Relaxed structures from a DFT study of these cases:
- a 2-atom Co cluster on α-cristobalite SiO2(101) with 4.9 Si-CH3 per nm²
- a single Co adatom on α-cristobalite SiO2(101) with 4.9 Si-CH3 per nm²
- a 3-atom Co cluster on α-cristobalite SiO2(101) with 4.9 Si-CH3 per nm²
- a 4-atom Co cluster on α-cristobalite SiO2(101) with 4.9 Si-CH3 per nm²
- a 5-atom Co cluster on α-cristobalite SiO2(101) with 4.9 Si-CH3 per nm²
- a 6-atom Co cluster on α-cristobalite SiO2(101) with 4.9 Si-CH3 per nm²

They can include metastable forms and reference structures, such as a clean host or a free molecule. Learned potentials proposed many of the starting structures, and made any amorphous part.

A slab (C8Co4H32O56Si32, net moment 10 μB), relaxed in r2SCAN+rVV10 with the first 40 atoms held:
132
Lattice="12.8567 0 0 -2.0524 12.6918 0 0 0 27.8" pbc="T T F"
H 7.08 2.814 2
H 3.353 5.987 2
H -0.375 9.16 2
H 8.755 12.333 2
H 1.73 0.184 2.474
H 10.859 3.357 2.474
H 7.132 6.53 2.474
H 3.405 9.703 2.474
O 5.86 1.102 3.332
O 2.133 4.275 3.332
O 11.262 7.448 3.332
O 7.535 10.621 3.332
Si 6.589 2.542 3.355
Si 2.862 5.715 3.355
Si -0.866 8.888 3.355
Si 8.264 12.061 3.355
Si 2.254 0.294 3.843
O 9.266 0.518 3.774
Si 11.383 3.467 3.843
O 5.539 3.691 3.774
Si 7.656 6.64 3.843
O 1.812 6.864 3.774
Si 3.929 9.813 3.843
O 10.942 10.037 3.774
O 0 2.816 3.898
O 9.129 5.989 3.898
O 5.402 9.162 3.898
O 1.675 12.335 3.898
Si 5.232 0.017 4.345
O 2.383 1.84 4.29
Si 1.505 3.19 4.345
O 11.512 5.013 4.29
Si 10.634 6.363 4.345
O 7.785 8.186 4.29
Si 6.907 9.536 4.345
O 4.058 11.359 4.29
O 7.806 2.577 4.414
O 4.078 5.75 4.414
O 0.351 8.923 4.414
O 9.48 12.096 4.414
Si 9.103 1.72 4.843
Si 5.376 4.893 4.842
Si 1.648 8.066 4.841
Si 10.777 11.239 4.84
O 10.408 2.672 4.866
O 6.681 5.846 4.866
O 2.953 9.019 4.866
O -0.773 12.19 4.866
O 5.279 0.633 5.841
O 1.549 3.804 5.842
O 10.679 6.98 5.841
O 6.949 10.155 5.841
O 8.897 1.121 6.324
O 5.165 4.297 6.323
O 1.438 7.466 6.322
O 10.556 10.641 6.32
Si 4.748 0.371 7.341
Si 1.023 3.54 7.345
Si 10.152 6.711 7.343
Si 6.424 9.884 7.343
O 0.272 2.112 7.381
O 9.403 5.283 7.371
O 5.671 8.458 7.368
O 1.938 11.637 7.37
O 11.016 0.592 7.824
Si 9.552 1.274 7.792
O 3.717 1.537 7.76
O 7.288 3.768 7.811
Si 5.825 4.45 7.788
O -0.009 4.707 7.767
O 3.558 6.94 7.817
Si 2.094 7.617 7.789
O 9.118 7.876 7.768
O -0.177 10.105 7.794
Si -1.64 10.791 7.784
O 5.389 11.047 7.774
O 9.705 2.826 8.224
O 5.978 6.002 8.221
O 2.246 9.174 8.214
O -1.475 12.341 8.217
Si 8.774 4.154 8.35
Si 5.046 7.328 8.35
Si 1.307 10.494 8.326
O 5.962 0.4 8.412
Si 12.504 0.978 8.356
O 2.241 3.579 8.411
O 11.369 6.749 8.412
O 7.64 9.919 8.412
O 8.581 0.525 8.841
O 4.859 3.702 8.84
O 1.126 6.875 8.844
O 10.257 10.042 8.841
Si 3.558 2.732 8.852
Si -0.173 5.901 8.858
Si 8.955 9.071 8.858
Si 5.228 12.248 8.857
C 12.427 1.524 10.116
C 8.681 4.715 10.103
C 4.956 7.897 10.102
C 1.196 11.038 10.092
H 11.618 2.246 10.244
H 7.879 5.449 10.211
H 4.151 8.627 10.211
H 0.376 11.749 10.213
H 9.605 5.177 10.45
H 5.88 8.366 10.441
H 2.118 11.507 10.443
H 0.495 1.995 10.454
C 3.396 2.087 10.568
C -0.343 5.262 10.576
C 8.787 8.439 10.578
C 5.046 11.632 10.584
H 2.606 1.344 10.674
H 11.712 4.53 10.669
H 7.981 7.712 10.678
H 0.99 10.155 10.707
H 4.239 10.906 10.687
H 12.223 0.671 10.767
H 8.453 3.872 10.759
H 4.736 7.056 10.763
H 4.336 1.613 10.869
H 0.589 4.779 10.881
H 9.716 7.952 10.882
H 5.972 11.157 10.914
H 3.19 2.899 11.27
H -0.541 6.077 11.275
H 8.597 9.259 11.273
H 4.838 12.471 11.257
Co 1.201 11.347 12.984
Co 3.297 11.733 13.549
Co 4.286 0.978 13.645
Co 2.218 0.351 13.832

A slab (C8Co4H32O56Si32, net moment 8 μB), relaxed in r2SCAN+rVV10 with the first 40 atoms held:
132
Lattice="12.8567 0 0 -2.0524 12.6918 0 0 0 27.8" pbc="T T F"
H 7.08 2.814 2
H 3.353 5.987 2
H -0.375 9.16 2
H 8.755 12.333 2
H 1.73 0.184 2.474
H 10.859 3.357 2.474
H 7.132 6.53 2.474
H 3.405 9.703 2.474
O 5.86 1.102 3.332
O 2.133 4.275 3.332
O 11.262 7.448 3.332
O 7.535 10.621 3.332
Si 6.589 2.542 3.355
Si 2.862 5.715 3.355
Si -0.866 8.888 3.355
Si 8.264 12.061 3.355
Si 2.254 0.294 3.843
O 9.266 0.518 3.774
Si 11.383 3.467 3.843
O 5.539 3.691 3.774
Si 7.656 6.64 3.843
O 1.812 6.864 3.774
Si 3.929 9.813 3.843
O 10.942 10.037 3.774
O 0 2.816 3.898
O 9.129 5.989 3.898
O 5.402 9.162 3.898
O 1.675 12.335 3.898
Si 5.232 0.017 4.345
O 2.383 1.84 4.29
Si 1.505 3.19 4.345
O 11.512 5.013 4.29
Si 10.634 6.363 4.345
O 7.785 8.186 4.29
Si 6.907 9.536 4.345
O 4.058 11.359 4.29
O 7.806 2.577 4.414
O 4.078 5.75 4.414
O 0.351 8.923 4.414
O 9.48 12.096 4.414
Si 9.103 1.72 4.843
Si 5.376 4.893 4.84
Si 1.648 8.064 4.85
Si 10.777 11.239 4.842
O 10.407 2.674 4.864
O 6.68 5.846 4.865
O 2.954 9.015 4.867
O -0.775 12.192 4.864
O 5.267 0.64 5.838
O 1.56 3.802 5.839
O 10.658 6.986 5.836
O 6.965 10.183 5.829
O 8.892 1.126 6.324
O 5.156 4.298 6.318
O 1.451 7.474 6.349
O 10.566 10.634 6.318
Si 4.73 0.369 7.337
Si 1.027 3.536 7.335
Si 10.138 6.726 7.337
O 5.693 8.448 7.274
Si 6.423 9.892 7.318
O 1.923 11.633 7.348
O 0.246 2.129 7.379
O 9.422 5.285 7.412
O -0.003 4.728 7.714
O 11.001 0.594 7.83
Si 9.534 1.267 7.798
O 3.705 1.536 7.773
O 7.285 3.771 7.795
Si 5.816 4.438 7.783
Si 2.112 7.653 7.812
O 9.104 7.88 7.774
O -0.186 10.113 7.833
Si -1.645 10.8 7.789
O 5.367 11.022 7.771
O 3.574 6.982 7.867
O 9.684 2.817 8.247
O 5.982 5.997 8.207
O -1.486 12.354 8.204
Si 5.097 7.347 8.297
O 2.222 9.194 8.254
O 5.95 0.389 8.401
Si 12.49 0.985 8.354
O 2.229 3.579 8.413
Si 8.76 4.149 8.365
O 11.39 6.801 8.367
O 7.614 9.907 8.413
Si 1.294 10.535 8.366
O 8.565 0.501 8.834
O 4.856 3.694 8.834
Si -0.212 5.888 8.813
O 10.231 10.064 8.837
Si 3.547 2.733 8.87
O 1.145 6.844 8.882
Si 8.944 9.081 8.861
Si 5.206 12.23 8.854
C 5.147 8.031 10.024
C 12.42 1.53 10.114
C 8.627 4.703 10.12
H 4.204 8.636 10.105
C 1.214 11.14 10.098
H 7.781 5.385 10.225
H 5.994 8.689 10.22
H 0.345 11.789 10.223
H 11.58 2.212 10.259
H 0.47 2.042 10.438
H 2.1 11.706 10.391
C -0.427 5.241 10.52
H 9.517 5.221 10.479
C 3.375 2.112 10.588
H 11.621 4.509 10.565
C 8.79 8.443 10.58
C 5.018 11.608 10.576
H 2.58 1.376 10.699
H 5.181 7.131 10.696
H 8.03 7.668 10.68
H 4.197 10.897 10.685
H 12.264 0.669 10.768
H 8.443 3.847 10.774
H 1.122 10.291 10.784
H 4.31 1.65 10.914
H 0.485 4.736 10.871
Co 1.75 6.782 10.863
H 9.747 8.018 10.893
H 5.94 11.118 10.899
H -0.658 6.042 11.232
H 3.168 2.956 11.255
H 8.548 9.251 11.275
H 4.83 12.439 11.261
Co 3.757 7.792 11.686
Co 3.112 5.767 12.265
Co 1.793 8.131 12.596

A slab (C8Co4H32O56Si32, net moment 8 μB), relaxed in r2SCAN+rVV10 with the first 40 atoms held:
132
Lattice="12.8567 0 0 -2.0524 12.6918 0 0 0 27.8" pbc="T T F"
H 7.08 2.814 2
H 3.353 5.987 2
H -0.375 9.16 2
H 8.755 12.333 2
H 1.73 0.184 2.474
H 10.859 3.357 2.474
H 7.132 6.53 2.474
H 3.405 9.703 2.474
O 5.86 1.102 3.332
O 2.133 4.275 3.332
O 11.262 7.448 3.332
O 7.535 10.621 3.332
Si 6.589 2.542 3.355
Si 2.862 5.715 3.355
Si -0.866 8.888 3.355
Si 8.264 12.061 3.355
Si 2.254 0.294 3.843
O 9.266 0.518 3.774
Si 11.383 3.467 3.843
O 5.539 3.691 3.774
Si 7.656 6.64 3.843
O 1.812 6.864 3.774
Si 3.929 9.813 3.843
O 10.942 10.037 3.774
O 0 2.816 3.898
O 9.129 5.989 3.898
O 5.402 9.162 3.898
O 1.675 12.335 3.898
Si 5.232 0.017 4.345
O 2.383 1.84 4.29
Si 1.505 3.19 4.345
O 11.512 5.013 4.29
Si 10.634 6.363 4.345
O 7.785 8.186 4.29
Si 6.907 9.536 4.345
O 4.058 11.359 4.29
O 7.806 2.577 4.414
O 4.078 5.75 4.414
O 0.351 8.923 4.414
O 9.48 12.096 4.414
Si 9.104 1.722 4.844
Si 5.374 4.892 4.844
Si 1.647 8.066 4.844
Si 10.778 11.238 4.843
O 10.412 2.669 4.867
O 6.679 5.845 4.867
O 2.954 9.018 4.864
O -0.775 12.193 4.864
O 5.278 0.645 5.834
O 1.542 3.813 5.835
O 10.682 7.027 5.82
O 6.965 10.132 5.842
O 8.895 1.156 6.347
O 5.172 4.289 6.332
O 1.431 7.471 6.325
O 10.564 10.642 6.322
Si 4.75 0.361 7.33
Si 1.049 3.557 7.349
O 9.475 5.258 7.269
Si 10.171 6.717 7.319
O 0.333 2.114 7.424
O 5.647 8.507 7.447
Si 6.448 9.904 7.351
O 1.952 11.627 7.359
O 5.471 11.136 7.712
O 11.027 0.638 7.829
Si 9.574 1.321 7.797
O 3.717 1.527 7.76
O 7.334 3.841 7.821
Si 5.853 4.47 7.782
O 0.009 4.703 7.788
O 3.552 6.948 7.807
Si 2.087 7.625 7.793
O 9.107 7.833 7.806
O -0.16 10.116 7.798
Si -1.63 10.781 7.788
O 5.945 6.012 8.227
O 2.252 9.177 8.223
O -1.489 12.331 8.23
O 9.694 2.851 8.304
Si 1.32 10.503 8.347
O 5.973 0.404 8.39
Si 12.526 0.987 8.385
O 2.317 3.644 8.361
Si 8.826 4.24 8.362
O 11.394 6.765 8.377
Si 5.018 7.343 8.385
O 7.673 9.93 8.403
Si 3.555 2.72 8.845
O 10.282 10.005 8.835
O 8.586 0.576 8.89
O 4.949 3.616 8.861
Si -0.171 5.909 8.868
O 1.134 6.875 8.855
Si 8.965 9.057 8.874
Si 5.218 12.245 8.867
C 8.872 5.022 10.025
C 12.434 1.527 10.14
H 9.672 5.762 10.092
C 1.235 11.076 10.096
H 7.924 5.528 10.219
C 4.915 7.805 10.165
H 0.427 11.8 10.211
H 11.584 2.2 10.288
H 4.036 8.426 10.348
Co 6.306 2.81 10.419
H 4.293 10.647 10.449
H 2.158 11.547 10.435
H 0.473 2.049 10.479
H 5.789 8.354 10.514
C 5.026 11.456 10.511
H 2.489 1.383 10.607
Co 8.357 1.72 10.578
C 3.308 2.102 10.557
C -0.382 5.279 10.582
C 8.76 8.509 10.616
H 11.658 4.561 10.669
H 7.95 7.793 10.746
H 12.268 0.67 10.797
H 9.003 4.282 10.822
H 4.818 6.903 10.773
H 1.022 10.233 10.758
H 5.979 11.023 10.826
H 4.215 1.598 10.92
H 0.536 4.787 10.91
H 9.677 8.043 10.98
H 3.093 2.921 11.246
H 8.556 9.377 11.248
H -0.582 6.1 11.274
H 4.713 12.17 11.275
Co 7.305 2.496 12.418
Co 9.482 1.819 12.564

A slab (C8Co4H32O56Si32, net moment 10 μB), relaxed in r2SCAN+rVV10 with the first 40 atoms held:
132
Lattice="12.8567 0 0 -2.0524 12.6918 0 0 0 27.8" pbc="T T F"
H 7.08 2.814 2
H 3.353 5.987 2
H -0.375 9.16 2
H 8.755 12.333 2
H 1.73 0.184 2.474
H 10.859 3.357 2.474
H 7.132 6.53 2.474
H 3.405 9.703 2.474
O 5.86 1.102 3.332
O 2.133 4.275 3.332
O 11.262 7.448 3.332
O 7.535 10.621 3.332
Si 6.589 2.542 3.355
Si 2.862 5.715 3.355
Si -0.866 8.888 3.355
Si 8.264 12.061 3.355
Si 2.254 0.294 3.843
O 9.266 0.518 3.774
Si 11.383 3.467 3.843
O 5.539 3.691 3.774
Si 7.656 6.64 3.843
O 1.812 6.864 3.774
Si 3.929 9.813 3.843
O 10.942 10.037 3.774
O 0 2.816 3.898
O 9.129 5.989 3.898
O 5.402 9.162 3.898
O 1.675 12.335 3.898
Si 5.232 0.017 4.345
O 2.383 1.84 4.29
Si 1.505 3.19 4.345
O 11.512 5.013 4.29
Si 10.634 6.363 4.345
O 7.785 8.186 4.29
Si 6.907 9.536 4.345
O 4.058 11.359 4.29
O 7.806 2.577 4.414
O 4.078 5.75 4.414
O 0.351 8.923 4.414
O 9.48 12.096 4.414
Si 9.103 1.719 4.843
Si 5.376 4.892 4.842
Si 1.648 8.065 4.84
Si 10.777 11.24 4.84
O 10.408 2.672 4.865
O 6.68 5.846 4.865
O 2.951 9.021 4.866
O -0.772 12.189 4.866
O 5.28 0.64 5.84
O 1.546 3.803 5.843
O 10.677 6.979 5.841
O 6.948 10.148 5.843
O 8.893 1.116 6.321
O 5.164 4.29 6.32
O 1.437 7.465 6.32
O 10.559 10.645 6.321
Si 4.753 0.36 7.337
Si 1.02 3.525 7.344
Si 10.15 6.699 7.342
Si 6.423 9.868 7.343
O 1.951 11.616 7.331
O 0.273 2.095 7.364
O 9.403 5.269 7.361
O 5.67 8.44 7.365
O 11.011 0.58 7.817
Si 9.548 1.263 7.789
O 3.705 1.498 7.787
O 7.287 3.754 7.811
Si 5.822 4.431 7.787
O -0.012 4.686 7.779
O 3.556 6.927 7.818
Si 2.091 7.596 7.788
O 9.112 7.857 7.774
O -0.184 10.107 7.806
Si -1.655 10.79 7.792
O 5.386 11.027 7.775
O 9.703 2.814 8.223
O 5.971 5.982 8.227
O 2.239 9.157 8.22
O -1.482 12.335 8.239
Si 8.774 4.143 8.345
Si 5.046 7.312 8.35
Si 1.314 10.48 8.277
O 5.953 0.367 8.42
Si 12.495 0.978 8.356
O 2.24 3.558 8.409
O 11.366 6.733 8.41
O 7.635 9.901 8.414
O 8.575 0.514 8.835
O 4.858 3.672 8.834
O 1.123 6.859 8.841
O 10.25 10.025 8.837
Si 3.551 2.712 8.864
Si -0.179 5.885 8.865
Si 8.95 9.053 8.864
Si 5.231 12.227 8.861
C 1.23 11.075 10.045
H 0.484 11.897 10.031
C 12.404 1.554 10.102
C 8.687 4.714 10.096
C 4.961 7.879 10.103
H 11.55 2.224 10.227
H 7.865 5.422 10.211
H 4.123 8.567 10.23
H 0.442 2.091 10.42
H 9.601 5.21 10.425
H 5.866 8.395 10.425
H 2.2 11.425 10.406
C 3.382 2.099 10.591
C -0.349 5.266 10.588
C 8.78 8.426 10.583
H 0.875 10.161 10.594
C 5.066 11.6 10.583
H 2.544 1.414 10.73
H 11.712 4.528 10.691
H 7.978 7.695 10.688
H 4.298 10.833 10.684
H 12.271 0.702 10.775
H 8.498 3.87 10.762
H 4.796 7.029 10.769
H 4.295 1.58 10.894
H 0.585 4.795 10.903
H 9.713 7.95 10.894
H 6.013 11.157 10.901
H 3.238 2.934 11.281
H -0.553 6.091 11.274
H 8.588 9.251 11.273
H 4.833 12.413 11.275
Co 0.337 11.304 11.987
Co -1.393 10.26 12.929
Co -1.146 12.49 13.32
Co 0.518 11.092 14.158

A slab (C8Co4H32O56Si32, net moment 8 μB), relaxed in r2SCAN+rVV10 with the first 40 atoms held:
132
Lattice="12.8567 0 0 -2.0524 12.6918 0 0 0 27.8" pbc="T T F"
H 7.08 2.814 2
H 3.353 5.987 2
H -0.375 9.16 2
H 8.755 12.333 2
H 1.73 0.184 2.474
H 10.859 3.357 2.474
H 7.132 6.53 2.474
H 3.405 9.703 2.474
O 5.86 1.102 3.332
O 2.133 4.275 3.332
O 11.262 7.448 3.332
O 7.535 10.621 3.332
Si 6.589 2.542 3.355
Si 2.862 5.715 3.355
Si -0.866 8.888 3.355
Si 8.264 12.061 3.355
Si 2.254 0.294 3.843
O 9.266 0.518 3.774
Si 11.383 3.467 3.843
O 5.539 3.691 3.774
Si 7.656 6.64 3.843
O 1.812 6.864 3.774
Si 3.929 9.813 3.843
O 10.942 10.037 3.774
O 0 2.816 3.898
O 9.129 5.989 3.898
O 5.402 9.162 3.898
O 1.675 12.335 3.898
Si 5.232 0.017 4.345
O 2.383 1.84 4.29
Si 1.505 3.19 4.345
O 11.512 5.013 4.29
Si 10.634 6.363 4.345
O 7.785 8.186 4.29
Si 6.907 9.536 4.345
O 4.058 11.359 4.29
O 7.806 2.577 4.414
O 4.078 5.75 4.414
O 0.351 8.923 4.414
O 9.48 12.096 4.414
Si 9.102 1.719 4.843
Si 5.375 4.893 4.84
Si 1.648 8.065 4.847
Si 10.777 11.239 4.842
O 10.408 2.673 4.865
O 6.681 5.846 4.865
O 2.955 9.015 4.867
O -0.775 12.191 4.864
O 5.267 0.64 5.838
O 1.561 3.802 5.84
O 10.666 6.977 5.842
O 6.962 10.181 5.83
O 8.888 1.123 6.323
O 5.154 4.301 6.32
O 1.45 7.472 6.342
O 10.565 10.634 6.319
Si 4.73 0.36 7.336
Si 1.024 3.518 7.332
Si 10.137 6.705 7.34
O 5.699 8.433 7.271
Si 6.425 9.88 7.319
O 1.928 11.622 7.339
O 0.254 2.104 7.356
O 9.409 5.268 7.389
O -0.016 4.7 7.718
O 11 0.588 7.819
Si 9.533 1.26 7.796
O 3.702 1.523 7.778
O 7.277 3.759 7.797
Si 5.81 4.433 7.787
Si 2.112 7.646 7.805
O 9.105 7.861 7.777
O -0.182 10.106 7.824
Si -1.644 10.788 7.79
O 5.366 11.006 7.78
O 3.574 6.973 7.853
O 9.679 2.809 8.245
O 5.978 5.989 8.22
O 2.225 9.186 8.25
O -1.492 12.341 8.216
Si 12.488 0.977 8.346
Si 5.092 7.34 8.297
O 5.952 0.379 8.398
O 2.221 3.561 8.415
Si 8.754 4.141 8.359
O 11.376 6.757 8.39
O 7.621 9.895 8.409
Si 1.297 10.527 8.361
O 8.566 0.488 8.83
O 4.846 3.686 8.832
Si -0.204 5.866 8.817
O 10.236 10.041 8.834
Si 3.542 2.72 8.873
O 1.139 6.836 8.859
Si 8.945 9.064 8.863
Si 5.205 12.219 8.858
C 5.116 8.043 10.018
C 12.412 1.548 10.096
C 8.63 4.713 10.109
H 4.191 8.677 10.063
C 1.215 11.136 10.091
H 11.656 2.329 10.201
H 7.744 5.34 10.228
H 5.969 8.691 10.224
H 0.347 11.788 10.21
H 9.49 5.299 10.431
H 2.101 11.7 10.384
H 0.505 1.948 10.451
C -0.333 5.227 10.54
C 3.378 2.106 10.595
C 8.781 8.434 10.584
C 5.018 11.612 10.585
H 12.129 0.719 10.749
H 2.598 1.355 10.711
H 0.371 4.41 10.706
H 5.127 7.158 10.715
H 8.017 7.662 10.681
H 4.194 10.906 10.703
H 8.524 3.86 10.784
H 11.522 4.855 10.765
H 1.117 10.288 10.778
H 4.322 1.663 10.922
Co 1.622 6.772 10.893
H 9.734 8.006 10.905
H 5.938 11.121 10.911
H 3.157 2.949 11.258
H -0.148 6.009 11.321
H 8.538 9.245 11.274
H 4.836 12.45 11.262
Co 3.661 7.803 11.613
Co 3.067 5.789 12.237
Co 1.729 8.126 12.614

A slab (C8Co4H32O56Si32, net moment 8 μB), relaxed in r2SCAN+rVV10 with the first 40 atoms held:
132
Lattice="12.8567 0 0 -2.0524 12.6918 0 0 0 27.8" pbc="T T F"
H 7.08 2.814 2
H 3.353 5.987 2
H -0.375 9.16 2
H 8.755 12.333 2
H 1.73 0.184 2.474
H 10.859 3.357 2.474
H 7.132 6.53 2.474
H 3.405 9.703 2.474
O 5.86 1.102 3.332
O 2.133 4.275 3.332
O 11.262 7.448 3.332
O 7.535 10.621 3.332
Si 6.589 2.542 3.355
Si 2.862 5.715 3.355
Si -0.866 8.888 3.355
Si 8.264 12.061 3.355
Si 2.254 0.294 3.843
O 9.266 0.518 3.774
Si 11.383 3.467 3.843
O 5.539 3.691 3.774
Si 7.656 6.64 3.843
O 1.812 6.864 3.774
Si 3.929 9.813 3.843
O 10.942 10.037 3.774
O 0 2.816 3.898
O 9.129 5.989 3.898
O 5.402 9.162 3.898
O 1.675 12.335 3.898
Si 5.232 0.017 4.345
O 2.383 1.84 4.29
Si 1.505 3.19 4.345
O 11.512 5.013 4.29
Si 10.634 6.363 4.345
O 7.785 8.186 4.29
Si 6.907 9.536 4.345
O 4.058 11.359 4.29
O 7.806 2.577 4.414
O 4.078 5.75 4.414
O 0.351 8.923 4.414
O 9.48 12.096 4.414
Si 9.103 1.72 4.842
Si 5.376 4.893 4.84
Si 1.648 8.064 4.849
Si 10.777 11.239 4.842
O 10.407 2.674 4.864
O 6.681 5.846 4.864
O 2.954 9.015 4.867
O -0.775 12.192 4.864
O 5.266 0.636 5.839
O 1.562 3.803 5.838
O 10.659 6.982 5.837
O 6.961 10.186 5.828
O 8.892 1.124 6.323
O 5.157 4.305 6.322
O 1.453 7.473 6.348
O 10.567 10.635 6.319
Si 4.728 0.364 7.337
Si 1.025 3.526 7.332
Si 10.133 6.715 7.336
O 5.698 8.434 7.259
Si 6.421 9.883 7.315
O 0.25 2.115 7.364
O 9.416 5.274 7.398
O 1.922 11.628 7.351
O -0.011 4.713 7.713
O 11.002 0.591 7.826
Si 9.535 1.262 7.797
O 3.703 1.531 7.77
O 7.28 3.768 7.802
Si 5.812 4.438 7.79
Si 2.111 7.648 7.812
O 9.1 7.868 7.775
O -0.185 10.109 7.833
Si -1.646 10.794 7.79
O 5.361 11.005 7.783
O 3.575 6.98 7.865
O 9.68 2.811 8.246
O 5.976 5.994 8.225
O -1.489 12.347 8.211
Si 5.097 7.348 8.297
O 2.222 9.189 8.253
O 5.951 0.383 8.397
Si 12.491 0.982 8.351
O 2.223 3.57 8.412
Si 8.758 4.145 8.364
O 11.382 6.781 8.372
O 7.616 9.899 8.406
Si 1.294 10.529 8.369
O 8.566 0.488 8.827
O 4.848 3.687 8.834
Si -0.212 5.877 8.809
O 10.231 10.051 8.833
Si 3.543 2.724 8.869
O 1.139 6.839 8.873
Si 8.942 9.071 8.86
Si 5.204 12.223 8.857
C 5.157 8.082 10.005
C 12.423 1.546 10.104
C 8.64 4.709 10.116
H 4.236 8.72 10.067
C 1.219 11.123 10.106
H 11.586 2.234 10.24
H 7.784 5.378 10.229
H 6.01 8.742 10.169
H 0.329 11.739 10.252
H 0.476 2.057 10.42
H 2.088 11.721 10.384
C -0.394 5.24 10.524
H 9.525 5.247 10.457
C 3.368 2.094 10.583
H 11.607 4.57 10.622
C 8.782 8.441 10.582
C 5.016 11.63 10.589
H 2.582 1.345 10.681
H 5.212 7.216 10.731
H 8.015 7.674 10.685
H 4.188 10.931 10.718
H 12.265 0.694 10.77
H 8.482 3.857 10.78
H 0.497 4.675 10.831
H 1.17 10.268 10.789
H 4.307 1.641 10.911
Co 1.713 6.75 10.879
H 9.734 8.008 10.897
H 5.933 11.138 10.921
H -0.536 6.057 11.248
H 3.145 2.927 11.257
H 8.548 9.254 11.272
H 4.84 12.478 11.255
Co 3.734 7.788 11.588
Co 3.194 5.743 12.166
Co 1.821 8.027 12.662

A slab (C8Co4H32O56Si32, net moment 6 μB), relaxed in r2SCAN+rVV10 with the first 40 atoms held:
132
Lattice="12.8567 0 0 -2.0524 12.6918 0 0 0 27.8" pbc="T T F"
H 7.08 2.814 2
H 3.353 5.987 2
H -0.375 9.16 2
H 8.755 12.333 2
H 1.73 0.184 2.474
H 10.859 3.357 2.474
H 7.132 6.53 2.474
H 3.405 9.703 2.474
O 5.86 1.102 3.332
O 2.133 4.275 3.332
O 11.262 7.448 3.332
O 7.535 10.621 3.332
Si 6.589 2.542 3.355
Si 2.862 5.715 3.355
Si -0.866 8.888 3.355
Si 8.264 12.061 3.355
Si 2.254 0.294 3.843
O 9.266 0.518 3.774
Si 11.383 3.467 3.843
O 5.539 3.691 3.774
Si 7.656 6.64 3.843
O 1.812 6.864 3.774
Si 3.929 9.813 3.843
O 10.942 10.037 3.774
O 0 2.816 3.898
O 9.129 5.989 3.898
O 5.402 9.162 3.898
O 1.675 12.335 3.898
Si 5.232 0.017 4.345
O 2.383 1.84 4.29
Si 1.505 3.19 4.345
O 11.512 5.013 4.29
Si 10.634 6.363 4.345
O 7.785 8.186 4.29
Si 6.907 9.536 4.345
O 4.058 11.359 4.29
O 7.806 2.577 4.414
O 4.078 5.75 4.414
O 0.351 8.923 4.414
O 9.48 12.096 4.414
Si 9.106 1.72 4.847
Si 5.378 4.894 4.843
Si 1.649 8.066 4.842
Si 10.778 11.239 4.834
O 10.41 2.671 4.866
O 6.68 5.85 4.864
O 2.953 9.021 4.865
O -0.774 12.192 4.866
O 5.274 0.651 5.831
O 10.669 6.998 5.836
O 6.901 10.186 5.826
O 1.542 3.773 5.854
O 5.193 4.292 6.325
O 1.455 7.457 6.32
O 10.556 10.622 6.302
O 8.933 1.133 6.35
Si 4.736 0.335 7.316
O 9.467 5.249 7.336
O 1.975 11.581 7.306
O 0.237 2.07 7.388
Si 1.016 3.49 7.353
Si 10.187 6.696 7.35
O 5.785 8.441 7.431
Si 6.498 9.882 7.357
O -0.123 10.071 7.711
Si -1.588 10.734 7.74
Si 9.546 1.314 7.832
O 3.686 1.469 7.774
O 7.325 3.764 7.827
Si 5.848 4.424 7.796
O -0.002 4.657 7.788
O 3.619 6.951 7.772
Si 2.138 7.593 7.777
O 10.995 0.552 7.924
O 9.135 7.795 7.867
O 5.475 11.018 7.893
O 2.279 9.143 8.224
O -1.458 12.295 8.177
O 9.752 2.846 8.264
O 5.987 5.966 8.262
O 7.832 9.953 8.267
Si 1.34 10.466 8.299
O 5.95 0.358 8.377
Si 12.54 0.93 8.406
O 2.238 3.515 8.418
Si 8.809 4.181 8.358
O 11.439 6.741 8.376
Si 5.089 7.316 8.373
O 4.875 3.635 8.814
O 1.2 6.811 8.829
O 10.35 9.958 8.808
O 8.476 0.651 8.875
Si 3.564 2.68 8.854
Si -0.131 5.878 8.855
Si 5.195 12.241 8.914
Si 9.009 9.005 8.964
Co 8.787 11.623 9.447
C 1.196 11.05 10.04
C 8.727 4.81 10.085
C 4.953 7.898 10.117
H 0.417 11.811 10.116
C -0.226 1.54 10.161
H 7.981 5.604 10.151
H 4.078 8.546 10.216
H 0.532 2.308 10.34
H 9.676 5.229 10.422
H 5.829 8.468 10.435
H 2.124 11.476 10.422
H 11.651 1.959 10.451
C 3.421 2.068 10.585
C -0.327 5.267 10.58
H 2.621 1.34 10.713
H 11.768 4.491 10.656
C 8.731 8.706 10.717
H 0.909 10.219 10.689
H 4.407 10.811 10.721
C 4.871 11.801 10.684
Co 7.054 12.471 10.713
H 0.086 0.682 10.837
H 8.441 4.011 10.774
H 4.825 7.059 10.803
H 4.358 1.592 10.881
H 0.619 4.848 10.933
H 7.886 8.05 10.952
H 4.174 12.515 11.131
H 9.635 8.312 11.199
H 3.241 2.898 11.271
H -0.603 6.082 11.253
Co 11.325 0.11 11.365
Co 8.408 10.55 11.368
H 5.718 11.656 11.447
H 7.95 12.109 12.133
